Relaxed point defects in C2N3 (Cmce)

Each is one defect in a periodic cell, named by the atoms that it adds and removes. Nearby atoms may have rearranged, and its site needn't be the most stable one. Unless it was free, the lattice is the bulk crystal's, which may come from another functional.

As in place of one C atom (AsC31N48, charge +1), relaxed in HSE06:
80
Lattice="6.446 8.6975 0 6.446 -8.6975 0 6.446 0 -9.5042" pbc="T T T"
C 12.893 -7.552 -9.416
N 11.703 0.544 -9.299
N 14.083 0.543 -9.299
N 10.964 4.866 -8.998
N 14.82 4.867 -9.001
As 12.891 -5.704 -8.855
N 10.729 -3.848 -8.867
N 15.055 -3.848 -8.865
C 12.893 1.003 -8.909
C 9.551 -3.27 -8.687
C 16.233 -3.271 -8.685
C 9.556 -2.021 -8.002
C 16.228 -2.022 -7.998
C 12.894 2.091 -7.982
N 9.6 -1.032 -7.415
N 16.184 -1.034 -7.41
N 12.891 -5.327 -7.275
N 6.447 -1.16 -7.153
N 12.893 2.914 -7.177
N 9.642 -5.772 -6.964
N 12.893 -1.221 -7.046
N 9.696 2.923 -6.963
C 6.447 -2.046 -6.418
C 12.893 -2.085 -6.284
C 9.672 -6.645 -6.215
C 9.668 2.049 -6.215
C 6.446 -3.192 -5.561
C 12.893 -3.235 -5.433
C 9.688 -7.776 -5.341
C 9.652 0.919 -5.341
N 7.64 -3.674 -5.206
N 11.699 5.024 -5.205
N 11.698 -3.731 -5.105
N 7.643 4.967 -5.106
N 4.441 0.444 -5.005
N 8.453 0.441 -5.005
N 10.842 0.426 -4.994
N 14.945 0.429 -4.993
N 7.64 -4.761 -4.492
N 11.698 3.937 -4.491
N 11.698 -4.842 -4.432
N 7.642 3.855 -4.433
N 4.448 -0.63 -4.273
N 8.446 -0.632 -4.273
N 10.832 -0.643 -4.255
N 14.954 -0.641 -4.254
C 12.892 3.425 -4.19
C 6.447 3.34 -4.133
C 9.634 -1.13 -3.924
C 9.706 7.57 -3.924
C 12.892 2.247 -3.378
C 6.447 2.171 -3.31
C 9.621 -2.274 -3.063
C 9.719 6.426 -3.064
N 12.891 1.334 -2.676
N 6.448 1.288 -2.571
N 9.608 -3.154 -2.321
N 3.23 1.45 -2.332
N 9.663 1.449 -2.334
N 9.732 5.545 -2.323
N 6.446 5.374 -2.175
N 6.446 -3.488 -1.732
C 6.446 6.348 -1.564
C 3.259 2.245 -1.501
C 9.634 2.244 -1.503
C 6.446 -2.417 -1.304
C 6.445 7.579 -0.848
C 6.447 -1.115 -0.706
N 1.194 -0.612 -0.532
N 5.255 -0.566 -0.47
N 7.639 -0.567 -0.469
N 11.698 -0.61 -0.531
C 3.284 3.299 -0.547
C 9.608 3.299 -0.55
N 4.483 3.792 -0.206
N 8.41 3.793 -0.209
N 4.304 -4.947 -0.033
N 8.589 -4.947 -0.03
N 1.189 0.594 -0.036
N 11.703 0.595 -0.035

As in place of one C atom (AsC31N48, charge -1), loosely relaxed in HSE06:
80
Lattice="6.446 8.6975 0 6.446 -8.6975 0 6.446 0 -9.5042" pbc="T T T"
N 10.603 -3.75 -9.388
N 15.182 -3.749 -9.403
N 11.1 4.797 -9.191
N 14.685 4.801 -9.187
C 9.421 -3.325 -8.952
C 16.363 -3.327 -8.961
N 7.631 0.996 -8.955
N 18.158 0.995 -8.956
N 11.696 0.296 -8.929
N 14.082 0.296 -8.927
C 12.894 -7.125 -8.717
C 12.889 0.809 -8.626
As 12.894 -5.199 -8.216
C 9.478 -2.214 -8.058
C 16.306 -2.216 -8.066
C 12.888 1.997 -7.831
N 9.595 -1.39 -7.264
N 16.19 -1.391 -7.273
N 12.89 2.934 -7.163
N 9.677 -5.62 -7.133
N 12.889 -1.913 -7.131
N 9.654 3.085 -7.135
N 6.447 -1.092 -6.942
N 12.888 -5.325 -6.511
C 12.888 -2.872 -6.495
C 9.672 -6.51 -6.404
C 9.664 2.196 -6.404
C 6.446 -2.027 -6.272
C 12.888 -4.135 -5.739
C 9.631 -7.666 -5.565
C 9.708 1.04 -5.564
C 6.447 -3.226 -5.495
N 10.926 0.591 -5.254
N 14.86 0.581 -5.253
N 7.641 -3.747 -5.204
N 4.354 0.49 -5.221
N 8.54 0.498 -5.219
N 11.7 4.95 -5.204
N 11.692 -4.106 -4.867
N 7.642 4.589 -4.871
N 7.64 -4.838 -4.5
N 4.298 -0.594 -4.51
N 8.597 -0.585 -4.507
N 10.983 -0.486 -4.527
N 14.804 -0.497 -4.528
N 11.701 3.858 -4.501
C 9.815 -1.025 -4.18
C 9.527 7.661 -4.182
C 12.894 3.382 -4.142
N 11.72 -5.011 -3.99
N 7.616 3.685 -3.992
C 6.445 3.061 -3.733
C 9.854 -2.141 -3.289
C 12.895 2.257 -3.263
C 9.491 6.545 -3.292
C 6.446 1.966 -2.859
N 9.838 -2.965 -2.487
N 12.896 1.395 -2.501
N 9.512 5.72 -2.491
N 6.446 -3.054 -2.37
N 3.25 1.184 -2.31
N 9.646 1.188 -2.304
N 6.447 1.035 -2.172
N 6.452 6.034 -2.033
C 3.397 2.12 -1.658
C 9.498 2.122 -1.649
C 6.445 -2.251 -1.546
C 6.451 6.943 -1.325
C 3.461 3.299 -0.856
C 9.433 3.3 -0.847
N 4.167 -4.837 -0.592
N 8.728 -4.835 -0.607
C 6.444 -1.196 -0.584
C 6.45 8.083 -0.463
N 4.65 3.726 -0.423
N 8.244 3.729 -0.419
N 5.251 -0.754 -0.185
N 7.636 -0.754 -0.184
N 1.191 -0.141 -0.091
N 11.708 -0.141 -0.093

As in place of one C atom (AsC31N48, atomic moments summing to 0.7 μB), loosely relaxed in HSE06:
80
Lattice="6.446 8.6975 0 6.446 -8.6975 0 6.446 0 -9.5042" pbc="T T T"
N 10.522 -4.948 -9.437
N 15.267 -4.948 -9.44
N 11.703 0.53 -9.297
N 14.084 0.529 -9.297
N 7.625 0.872 -9.337
N 18.163 0.874 -9.337
C 12.894 -7.201 -9.249
As 12.895 -5.223 -9.056
C 12.893 0.939 -8.86
N 11.203 4.863 -8.895
N 14.586 4.861 -8.889
N 10.497 -3.835 -8.787
N 15.292 -3.834 -8.79
C 9.314 -3.272 -8.597
C 10.029 5.428 -8.601
C 9.376 -2.028 -7.901
C 16.412 -2.026 -7.905
C 12.893 1.958 -7.859
N 12.894 -1.69 -7.68
N 12.896 -5.226 -7.303
N 9.535 -1.055 -7.309
N 16.253 -1.053 -7.313
C 12.894 -2.747 -7.227
N 12.891 2.75 -7.025
N 9.56 -5.89 -6.93
N 6.446 -1.026 -6.928
N 9.779 2.809 -6.931
C 12.895 -4.064 -6.579
C 6.445 -1.988 -6.294
C 9.637 -6.747 -6.167
C 9.7 1.953 -6.167
N 11.714 -4.04 -5.614
N 7.627 4.659 -5.612
C 6.445 -3.202 -5.537
C 9.655 -7.848 -5.259
C 9.683 0.852 -5.259
N 7.639 -3.722 -5.239
N 11.698 4.976 -5.239
N 10.88 0.363 -4.932
N 14.903 0.361 -4.932
N 4.397 0.409 -4.846
N 8.495 0.411 -4.845
N 11.752 -4.82 -4.674
N 7.588 3.879 -4.671
N 7.64 -4.815 -4.538
N 11.697 3.883 -4.538
N 10.891 -0.696 -4.178
N 14.894 -0.696 -4.177
C 6.447 3.309 -4.24
C 12.891 3.402 -4.195
N 4.387 -0.66 -4.106
N 8.505 -0.659 -4.106
C 9.7 -1.183 -3.826
C 9.638 7.515 -3.823
C 12.891 2.26 -3.338
C 6.447 2.416 -3.162
C 9.705 -2.352 -3.002
C 9.634 6.347 -2.996
N 12.893 1.379 -2.597
N 6.446 -3.094 -2.39
N 9.7 -3.271 -2.31
N 3.256 1.49 -2.251
N 6.448 1.667 -2.285
N 9.64 5.431 -2.3
N 9.639 1.491 -2.249
N 6.447 5.726 -2.129
C 6.447 -2.127 -1.767
C 6.448 6.668 -1.464
C 3.418 2.25 -1.402
C 9.478 2.251 -1.4
C 6.447 -0.964 -0.941
C 6.447 7.866 -0.685
N 5.252 -0.468 -0.621
N 7.642 -0.47 -0.62
C 3.519 3.306 -0.448
C 9.378 3.305 -0.445
N 1.183 -0.336 -0.322
N 11.712 -0.334 -0.323
N 4.719 3.786 -0.115
N 8.178 3.785 -0.111

S in place of one N atom (C32N47S, charge +1), loosely relaxed in r2SCAN+rVV10:
80
Lattice="6.446 8.6975 0 6.446 -8.6975 0 6.446 0 -9.5042" pbc="T T T"
N 14.046 0.627 -9.362
N 11.648 0.597 -9.306
N 10.812 -4.098 -9.194
N 14.856 4.729 -9.24
N 10.93 4.989 -9.089
N 14.977 -3.838 -9.01
C 9.635 -3.517 -8.917
N 18.224 0.615 -8.94
C 12.85 1.067 -8.929
C 16.155 -3.231 -8.786
C 12.889 -7.395 -8.605
S 7.954 0.517 -8.561
C 9.689 -2.353 -8.094
C 12.791 -6.135 -7.988
C 16.099 -2.033 -8.013
C 12.861 2.137 -7.986
N 12.788 -5.157 -7.361
N 9.773 -1.434 -7.392
N 16.017 -1.092 -7.342
N 12.883 2.939 -7.151
N 12.887 -1.167 -7.148
N 9.624 -5.691 -7
N 6.418 -1.415 -6.973
N 9.67 3.169 -6.857
C 12.868 -2.008 -6.352
C 9.622 -6.574 -6.25
C 6.451 -2.286 -6.21
C 9.735 2.215 -6.201
C 9.74 0.981 -5.486
C 9.632 -7.713 -5.391
C 12.854 -3.115 -5.45
N 8.557 0.348 -5.391
C 6.465 -3.428 -5.35
N 11.647 -3.589 -5.09
N 4.392 0.453 -5.13
N 10.934 0.47 -5.143
N 7.609 5.114 -5.07
N 7.677 -3.913 -5.028
N 14.879 0.538 -4.978
N 11.709 4.763 -5.023
N 8.529 -0.74 -4.671
N 10.917 -0.646 -4.467
N 11.639 -4.696 -4.392
N 4.399 -0.638 -4.406
N 7.603 4.004 -4.372
N 7.69 -4.999 -4.294
N 14.887 -0.564 -4.272
N 11.722 3.674 -4.294
C 9.701 -1.13 -4.143
C 6.398 3.47 -4.109
C 12.934 3.207 -3.95
C 9.646 7.591 -4.018
C 6.401 2.25 -3.365
C 9.658 -2.189 -3.189
C 9.656 6.433 -3.182
C 12.945 2.086 -3.059
N 6.416 1.277 -2.738
N 9.563 1.172 -2.52
N 9.67 5.543 -2.442
N 6.363 5.965 -2.443
N 9.617 -2.984 -2.347
N 12.942 1.237 -2.272
N 3.298 1.418 -2.349
N 6.433 -3.247 -2.128
C 9.536 2.015 -1.727
C 3.345 2.287 -1.584
C 6.442 6.765 -1.609
C 6.408 -2.264 -1.515
C 6.399 -1.035 -0.79
C 9.558 3.116 -0.823
C 3.334 3.386 -0.674
N 7.6 -0.477 -0.555
C 6.539 7.75 -0.587
N 5.197 -0.498 -0.521
N 8.373 3.658 -0.483
N 4.325 -5.187 -0.4
N 4.522 3.909 -0.326
N 8.574 -4.939 -0.209
N 1.288 -0.65 -0.14
N 11.785 -0.498 -0.075

S in place of one N atom (C32N47S, charge -1), loosely relaxed in r2SCAN+rVV10:
80
Lattice="6.446 8.6975 0 6.446 -8.6975 0 6.446 0 -9.5042" pbc="T T T"
N 10.834 -3.801 -9.313
N 14.967 -3.737 -9.198
N 11.646 0.544 -9.202
N 14.053 0.544 -9.182
N 14.882 4.726 -9.169
N 10.924 4.821 -9.092
N 18.245 0.637 -9.024
C 9.62 -3.412 -8.874
C 16.195 -3.291 -8.843
S 8.097 0.702 -8.795
C 12.846 1.032 -8.846
C 12.874 -7.444 -8.619
C 9.611 -2.31 -7.975
C 16.201 -2.126 -8.018
C 12.844 2.159 -7.971
C 12.742 -6.232 -7.915
N 12.731 -5.273 -7.257
N 16.14 -1.251 -7.261
N 9.641 -1.457 -7.189
N 12.854 3.016 -7.192
N 12.868 -1.258 -7.067
N 9.668 -5.564 -6.958
N 9.562 3.1 -6.957
N 6.429 -1.2 -6.85
C 9.661 -6.487 -6.259
C 12.866 -2.102 -6.274
C 9.614 2.181 -6.253
C 6.433 -2.138 -6.17
C 9.655 0.991 -5.461
C 9.655 -7.662 -5.447
C 6.433 -3.327 -5.384
C 12.868 -3.211 -5.376
N 10.872 0.483 -5.208
N 14.894 0.517 -5.165
N 7.638 -3.84 -5.073
N 4.41 0.547 -5.097
N 8.462 0.475 -5.119
N 11.676 4.853 -5.08
N 11.668 -3.679 -4.994
N 7.626 4.992 -5.047
N 10.899 -0.618 -4.485
N 14.885 -0.588 -4.46
N 7.635 -4.955 -4.383
N 4.4 -0.553 -4.38
N 8.494 -0.623 -4.401
N 11.674 3.736 -4.394
N 11.67 -4.788 -4.295
N 7.631 3.891 -4.333
C 9.716 -1.098 -4.086
C 12.878 3.237 -4.061
C 9.639 7.635 -4.083
C 6.429 3.38 -4.021
C 12.877 2.055 -3.262
C 9.732 -2.215 -3.199
C 6.436 2.187 -3.234
C 9.632 6.481 -3.242
N 12.886 1.114 -2.586
N 6.448 1.257 -2.545
N 9.627 5.579 -2.517
N 9.72 -3.08 -2.43
N 3.193 1.342 -2.387
N 6.439 -3.102 -2.302
N 9.731 1.079 -2.23
N 6.449 5.743 -2.246
C 3.194 2.181 -1.585
C 6.422 -2.225 -1.546
C 9.73 1.982 -1.505
C 6.529 6.609 -1.481
C 6.411 -1.066 -0.712
C 9.696 3.173 -0.721
C 3.225 3.301 -0.702
C 6.628 7.715 -0.562
N 4.425 -4.912 -0.507
N 8.484 -4.847 -0.383
N 5.204 -0.555 -0.413
N 7.613 -0.557 -0.388
N 8.472 3.623 -0.375
N 1.413 -0.594 -0.343
N 4.443 3.724 -0.319
N 11.849 -0.537 -0.175

S in place of one N atom (C32N47S, atomic moments summing to 0.7 μB), loosely relaxed in r2SCAN+rVV10:
80
Lattice="6.446 8.6975 0 6.446 -8.6975 0 6.446 0 -9.5042" pbc="T T T"
N 10.831 -3.896 -9.297
N 11.64 0.554 -9.306
N 14.043 0.572 -9.325
N 14.869 4.761 -9.248
N 14.971 -3.723 -9.045
N 18.207 0.586 -9.008
N 10.93 4.956 -8.993
C 9.627 -3.448 -8.907
C 12.84 1.027 -8.93
C 16.173 -3.191 -8.752
S 8.031 0.619 -8.814
C 12.852 -7.5 -8.62
C 9.649 -2.35 -7.998
C 16.143 -1.991 -7.979
C 12.849 2.105 -7.996
C 12.761 -6.28 -7.914
N 12.788 -5.325 -7.255
N 16.059 -1.074 -7.278
N 9.703 -1.496 -7.217
N 12.869 2.908 -7.162
N 9.642 -5.638 -7.073
N 12.86 -1.233 -7.15
N 6.431 -1.318 -6.897
N 9.611 3.132 -6.891
C 9.627 -6.503 -6.303
C 12.836 -2.063 -6.343
C 6.452 -2.232 -6.187
C 9.668 2.195 -6.211
C 9.698 0.98 -5.46
C 9.624 -7.623 -5.42
C 6.47 -3.408 -5.378
C 12.828 -3.165 -5.435
N 8.501 0.416 -5.219
N 10.905 0.459 -5.182
N 7.677 -3.915 -5.072
N 11.627 -3.646 -5.068
N 4.384 0.586 -5.087
N 11.715 4.773 -5.065
N 7.587 5.065 -5.067
N 14.868 0.606 -5.042
N 8.514 -0.678 -4.501
N 10.917 -0.648 -4.484
N 7.682 -5.017 -4.364
N 11.633 -4.758 -4.377
N 4.386 -0.506 -4.364
N 11.72 3.673 -4.354
N 7.594 3.957 -4.369
N 14.87 -0.496 -4.335
C 9.719 -1.119 -4.099
C 6.394 3.415 -4.097
C 12.927 3.19 -4.012
C 9.629 7.68 -4.047
C 6.414 2.203 -3.341
C 9.712 -2.199 -3.169
C 9.64 6.497 -3.247
C 12.927 2.052 -3.149
N 6.444 1.25 -2.684
N 9.659 5.578 -2.543
N 9.686 -3.019 -2.353
N 9.682 1.128 -2.369
N 12.917 1.163 -2.408
N 3.247 1.507 -2.373
N 6.468 -3.208 -2.253
N 6.38 5.742 -2.304
C 6.424 -2.269 -1.577
C 9.656 2.01 -1.62
C 3.281 2.351 -1.58
C 6.453 6.569 -1.496
C 6.401 -1.066 -0.809
C 9.638 3.177 -0.798
C 3.288 3.43 -0.646
C 6.561 7.642 -0.55
N 4.394 -4.989 -0.514
N 5.197 -0.538 -0.529
N 7.602 -0.527 -0.529
N 8.431 3.676 -0.479
N 8.528 -4.819 -0.255
N 1.348 -0.692 -0.263
N 11.798 -0.582 -0.158
N 4.485 3.875 -0.231

S in place of one N atom (C32N47S, charge +1), loosely relaxed in HSE06:
80
Lattice="6.446 8.6975 0 6.446 -8.6975 0 6.446 0 -9.5042" pbc="T T T"
N 11.655 0.571 -9.251
N 14.037 0.594 -9.295
N 14.876 4.774 -9.26
N 10.813 -4.044 -9.196
N 10.916 5.023 -9.17
N 14.983 -3.834 -9.055
N 18.215 0.581 -8.969
C 9.64 -3.488 -8.903
C 12.847 1.059 -8.907
C 16.152 -3.24 -8.809
C 12.895 -7.467 -8.615
S 7.935 0.48 -8.627
C 9.686 -2.331 -8.067
C 12.799 -6.209 -7.992
C 16.106 -2.065 -7.999
C 12.858 2.165 -8.005
N 12.806 -5.24 -7.365
N 9.729 -1.409 -7.377
N 16.055 -1.143 -7.311
N 12.871 2.993 -7.206
N 12.886 -1.158 -7.072
N 9.613 -5.663 -7.002
N 6.46 -1.461 -6.996
N 9.689 3.128 -6.945
C 9.616 -6.54 -6.257
C 12.876 -2.018 -6.307
C 9.737 2.208 -6.253
C 6.456 -2.324 -6.235
C 9.734 1.004 -5.484
C 9.632 -7.682 -5.399
C 6.458 -3.456 -5.358
C 12.87 -3.153 -5.439
N 8.544 0.421 -5.339
N 11.675 -3.643 -5.102
N 4.385 0.492 -5.136
N 10.911 0.509 -5.102
N 7.616 5.052 -5.096
N 7.655 -3.938 -5.021
N 14.895 0.555 -4.99
N 11.715 4.741 -5.021
N 8.51 -0.664 -4.625
N 11.672 -4.741 -4.408
N 4.401 -0.593 -4.421
N 10.883 -0.593 -4.418
N 7.613 3.953 -4.403
N 7.662 -5.006 -4.28
N 14.911 -0.535 -4.285
N 11.723 3.671 -4.283
C 9.675 -1.091 -4.139
C 6.418 3.44 -4.1
C 9.663 7.63 -4.031
C 12.919 3.198 -3.932
C 6.421 2.237 -3.328
C 9.633 -2.185 -3.222
C 9.674 6.472 -3.193
C 12.932 2.083 -3.032
N 6.431 1.281 -2.686
N 9.674 5.583 -2.461
N 6.369 5.937 -2.455
N 9.599 -2.999 -2.41
N 9.58 1.156 -2.423
N 3.286 1.362 -2.285
N 6.429 -3.192 -2.172
N 12.947 1.241 -2.247
C 9.555 2.024 -1.669
C 3.337 2.26 -1.565
C 6.424 6.736 -1.63
C 6.405 -2.235 -1.533
C 6.397 -1.029 -0.768
C 9.572 3.156 -0.801
C 3.332 3.394 -0.698
C 6.518 7.733 -0.62
N 5.206 -0.516 -0.461
N 7.589 -0.498 -0.49
N 8.395 3.705 -0.492
N 4.329 -5.124 -0.407
N 4.506 3.95 -0.397
N 8.577 -4.919 -0.261
N 1.257 -0.695 -0.152
N 11.776 -0.512 -0.112

S in place of one N atom (C32N47S, atomic moments summing to 0.7 μB), loosely relaxed in HSE06:
80
Lattice="6.446 8.6975 0 6.446 -8.6975 0 6.446 0 -9.5042" pbc="T T T"
N 10.83 -3.891 -9.27
N 14.047 0.554 -9.253
N 11.662 0.545 -9.245
N 14.89 4.757 -9.216
N 14.973 -3.724 -9.088
N 18.193 0.574 -9.055
N 10.913 4.956 -9.043
C 9.636 -3.442 -8.886
S 8.001 0.58 -8.869
C 12.853 1.03 -8.894
C 16.165 -3.217 -8.764
C 12.837 -7.538 -8.662
C 9.652 -2.334 -7.985
C 12.857 2.14 -7.996
C 12.751 -6.33 -7.928
C 16.142 -2.047 -7.948
N 12.787 -5.383 -7.272
N 9.693 -1.482 -7.212
N 16.086 -1.148 -7.232
N 12.867 2.972 -7.201
N 12.884 -1.212 -7.071
N 9.634 -5.63 -7.038
N 9.632 3.104 -6.956
N 6.431 -1.343 -6.924
C 9.633 -6.499 -6.285
C 12.873 -2.068 -6.301
C 9.671 2.191 -6.256
C 6.433 -2.251 -6.218
C 9.687 1.002 -5.462
C 9.634 -7.633 -5.416
C 6.44 -3.416 -5.391
C 12.871 -3.2 -5.43
N 8.496 0.472 -5.179
N 10.882 0.493 -5.161
N 7.637 -3.91 -5.072
N 11.68 -3.689 -5.083
N 4.382 0.574 -5.082
N 14.887 0.586 -5.064
N 11.697 4.773 -5.066
N 7.62 5.006 -5.1
N 8.499 -0.613 -4.467
N 10.885 -0.6 -4.46
N 7.644 -4.996 -4.361
N 11.684 -4.786 -4.39
N 4.383 -0.507 -4.362
N 14.887 -0.501 -4.352
N 11.704 3.688 -4.353
N 7.624 3.91 -4.402
C 9.694 -1.081 -4.102
C 6.433 3.401 -4.088
C 12.901 3.203 -4.018
C 9.635 7.691 -4.039
C 6.443 2.218 -3.287
C 9.689 -2.195 -3.211
C 12.915 2.057 -3.166
C 9.634 6.52 -3.22
N 6.46 1.292 -2.603
N 9.634 5.607 -2.519
N 9.675 -3.04 -2.431
N 9.674 1.157 -2.35
N 12.936 1.17 -2.433
N 3.271 1.481 -2.358
N 6.446 -3.125 -2.294
N 6.385 5.681 -2.28
C 6.422 -2.212 -1.593
C 9.661 2.046 -1.62
C 3.285 2.333 -1.585
C 6.432 6.525 -1.5
C 6.41 -1.04 -0.779
C 9.649 3.205 -0.788
C 3.283 3.433 -0.674
C 6.526 7.629 -0.586
N 4.392 -4.966 -0.493
N 5.217 -0.534 -0.467
N 7.603 -0.529 -0.462
N 8.451 3.685 -0.445
N 8.533 -4.8 -0.31
N 1.31 -0.723 -0.295
N 4.472 3.888 -0.28
N 11.776 -0.574 -0.228

S in place of one N atom (C32N47S, charge -1), loosely relaxed in HSE06:
80
Lattice="6.446 8.6975 0 6.446 -8.6975 0 6.446 0 -9.5042" pbc="T T T"
N 10.818 -3.797 -9.307
N 14.971 -3.714 -9.222
N 11.664 0.525 -9.183
N 14.051 0.531 -9.17
N 14.887 4.712 -9.158
N 10.903 4.808 -9.098
N 18.277 0.63 -9.034
C 9.612 -3.415 -8.874
C 16.189 -3.295 -8.844
S 8.117 0.682 -8.817
C 12.854 1.015 -8.835
C 12.893 -7.456 -8.634
C 9.591 -2.314 -7.97
C 16.206 -2.146 -7.996
C 12.853 2.142 -7.958
C 12.756 -6.25 -7.918
N 12.744 -5.293 -7.268
N 9.626 -1.491 -7.165
N 16.146 -1.284 -7.236
N 12.861 2.993 -7.184
N 12.874 -1.284 -7.06
N 9.664 -5.572 -6.951
N 9.564 3.109 -6.942
N 6.427 -1.217 -6.827
C 9.665 -6.495 -6.263
C 12.872 -2.125 -6.276
C 9.602 2.178 -6.266
C 6.432 -2.161 -6.168
C 9.643 0.997 -5.463
C 9.659 -7.665 -5.445
C 6.432 -3.349 -5.382
C 12.874 -3.238 -5.381
N 10.848 0.489 -5.207
N 14.907 0.515 -5.171
N 7.624 -3.854 -5.061
N 8.465 0.492 -5.093
N 4.4 0.553 -5.077
N 11.685 4.838 -5.069
N 7.621 4.968 -5.051
N 11.683 -3.703 -5.004
N 10.881 -0.598 -4.492
N 14.894 -0.572 -4.463
N 7.623 -4.957 -4.377
N 8.496 -0.59 -4.379
N 4.386 -0.532 -4.363
N 11.684 3.735 -4.384
N 11.684 -4.792 -4.299
N 7.622 3.881 -4.34
C 9.708 -1.072 -4.085
C 12.876 3.233 -4.061
C 9.634 7.654 -4.077
C 6.43 3.384 -4.011
C 12.878 2.043 -3.275
C 9.732 -2.198 -3.211
C 6.437 2.204 -3.206
C 9.623 6.498 -3.239
N 12.883 1.096 -2.621
N 9.724 -3.067 -2.458
N 6.448 1.279 -2.522
N 9.622 5.593 -2.53
N 3.171 1.37 -2.392
N 6.447 -3.071 -2.319
N 9.725 1.122 -2.253
N 6.46 5.736 -2.242
C 6.432 -2.198 -1.57
C 3.158 2.19 -1.581
C 9.732 2.021 -1.535
C 6.535 6.599 -1.483
C 6.422 -1.052 -0.718
C 9.696 3.199 -0.733
C 3.203 3.314 -0.703
C 6.638 7.712 -0.566
N 4.412 -4.887 -0.508
N 8.479 -4.803 -0.414
N 1.419 -0.608 -0.36
N 5.226 -0.554 -0.402
N 7.612 -0.55 -0.383
N 8.484 3.627 -0.365
N 4.414 3.723 -0.316
N 11.87 -0.537 -0.189

Se in place of one N atom (C32N47Se, charge +1), loosely relaxed in r2SCAN+rVV10:
80
Lattice="6.446 8.6975 0 6.446 -8.6975 0 6.446 0 -9.5042" pbc="T T T"
N 13.992 0.599 -9.369
N 10.813 -4.077 -9.269
N 11.595 0.531 -9.269
N 14.856 4.705 -9.243
N 10.924 5.005 -9.073
N 14.968 -3.776 -9.028
C 9.635 -3.537 -8.927
N 18.279 0.616 -8.935
C 12.795 1.034 -8.931
C 16.154 -3.187 -8.793
C 12.91 -7.375 -8.57
Se 8.122 0.522 -8.447
C 9.715 -2.407 -8.061
C 12.772 -6.101 -8.001
C 16.106 -1.981 -8.032
C 12.818 2.118 -8.005
N 12.754 -5.107 -7.398
N 16.03 -1.036 -7.367
N 9.816 -1.518 -7.323
N 12.861 2.932 -7.182
N 12.902 -1.164 -7.109
N 9.639 -5.685 -7.028
N 6.428 -1.385 -6.935
N 9.641 3.19 -6.845
C 9.623 -6.56 -6.269
C 12.875 -2.012 -6.32
C 6.457 -2.276 -6.196
C 9.755 2.258 -6.163
C 9.787 1.016 -5.463
C 9.623 -7.692 -5.4
C 6.473 -3.437 -5.36
C 12.85 -3.123 -5.425
N 8.612 0.359 -5.414
N 11.64 -3.588 -5.06
N 4.38 0.482 -5.113
N 10.974 0.499 -5.11
N 11.721 4.73 -5.06
N 7.598 5.083 -5.056
N 7.682 -3.934 -5.046
N 14.87 0.553 -4.995
N 8.581 -0.73 -4.701
N 10.952 -0.627 -4.452
N 11.622 -4.696 -4.363
N 4.385 -0.611 -4.39
N 7.582 3.973 -4.358
N 7.692 -5.024 -4.317
N 14.872 -0.551 -4.292
N 11.734 3.637 -4.338
C 9.737 -1.115 -4.135
C 6.373 3.454 -4.082
C 12.94 3.177 -3.965
C 9.629 7.604 -4.029
C 6.366 2.236 -3.336
C 9.674 -2.169 -3.179
C 9.634 6.435 -3.209
C 12.944 2.064 -3.066
N 6.371 1.265 -2.703
N 9.538 1.135 -2.521
N 9.645 5.532 -2.483
N 3.26 1.454 -2.351
N 6.358 5.959 -2.431
N 9.611 -2.962 -2.338
N 12.938 1.212 -2.281
N 6.418 -3.232 -2.213
C 9.523 1.986 -1.738
C 6.374 -2.278 -1.558
C 3.305 2.332 -1.596
C 6.461 6.753 -1.596
C 9.548 3.102 -0.851
C 6.353 -1.069 -0.801
C 3.307 3.429 -0.683
N 7.551 -0.503 -0.562
C 6.603 7.731 -0.565
N 4.32 -5.165 -0.481
N 5.149 -0.56 -0.489
N 8.367 3.642 -0.496
N 4.499 3.926 -0.312
N 8.549 -4.878 -0.227
N 1.368 -0.751 -0.137
N 11.853 -0.509 -0.033

Se in place of one N atom (C32N47Se, charge -1), loosely relaxed in r2SCAN+rVV10:
80
Lattice="6.446 8.6975 0 6.446 -8.6975 0 6.446 0 -9.5042" pbc="T T T"
N 10.839 -3.809 -9.354
N 14.957 -3.716 -9.231
N 11.629 0.522 -9.186
N 14.034 0.534 -9.179
N 14.888 4.705 -9.183
N 10.91 4.813 -9.084
N 18.291 0.656 -9.032
C 9.631 -3.441 -8.884
C 16.186 -3.278 -8.863
C 12.827 1.021 -8.839
Se 8.267 0.735 -8.72
C 12.882 -7.39 -8.595
C 9.62 -2.359 -7.962
C 16.195 -2.121 -8.03
C 12.825 2.149 -7.966
C 12.73 -6.188 -7.889
N 16.142 -1.238 -7.283
N 12.704 -5.218 -7.244
N 12.833 3.003 -7.184
N 9.664 -1.536 -7.146
N 12.866 -1.285 -7.069
N 9.656 -5.555 -6.965
N 6.432 -1.225 -6.867
N 9.542 3.162 -6.888
C 9.652 -6.485 -6.276
C 12.855 -2.109 -6.256
C 6.433 -2.158 -6.181
C 9.604 2.217 -6.218
C 9.649 -7.659 -5.466
C 6.43 -3.339 -5.384
C 9.659 1.017 -5.447
C 12.854 -3.212 -5.348
N 10.875 0.497 -5.213
N 14.889 0.515 -5.19
N 7.633 -3.853 -5.069
N 4.402 0.545 -5.117
N 8.473 0.473 -5.121
N 11.672 4.848 -5.068
N 11.653 -3.671 -4.956
N 7.611 5 -5.001
N 10.908 -0.611 -4.5
N 14.878 -0.587 -4.48
N 7.63 -4.967 -4.379
N 4.395 -0.553 -4.399
N 8.498 -0.628 -4.414
N 11.67 3.734 -4.379
N 11.654 -4.782 -4.263
N 7.61 3.896 -4.293
C 9.729 -1.082 -4.086
C 12.873 3.226 -4.055
C 9.632 7.641 -4.097
C 6.41 3.376 -3.996
C 12.879 2.039 -3.266
C 9.622 6.492 -3.251
C 9.752 -2.187 -3.187
C 6.416 2.176 -3.223
N 12.893 1.086 -2.607
N 6.432 1.232 -2.553
N 3.197 1.404 -2.462
N 9.618 5.593 -2.521
N 9.744 -3.032 -2.396
N 6.436 -3.086 -2.333
N 9.727 1.036 -2.217
N 6.431 5.715 -2.21
C 6.412 -2.217 -1.569
C 3.185 2.222 -1.639
C 9.726 1.957 -1.515
C 6.534 6.587 -1.454
C 6.397 -1.072 -0.719
C 9.696 3.154 -0.742
C 3.222 3.325 -0.735
N 4.421 -4.914 -0.555
C 6.677 7.701 -0.545
N 8.478 -4.816 -0.426
N 1.486 -0.685 -0.352
N 5.19 -0.57 -0.407
N 7.598 -0.563 -0.388
N 8.475 3.608 -0.396
N 4.439 3.725 -0.322
N 11.904 -0.512 -0.167
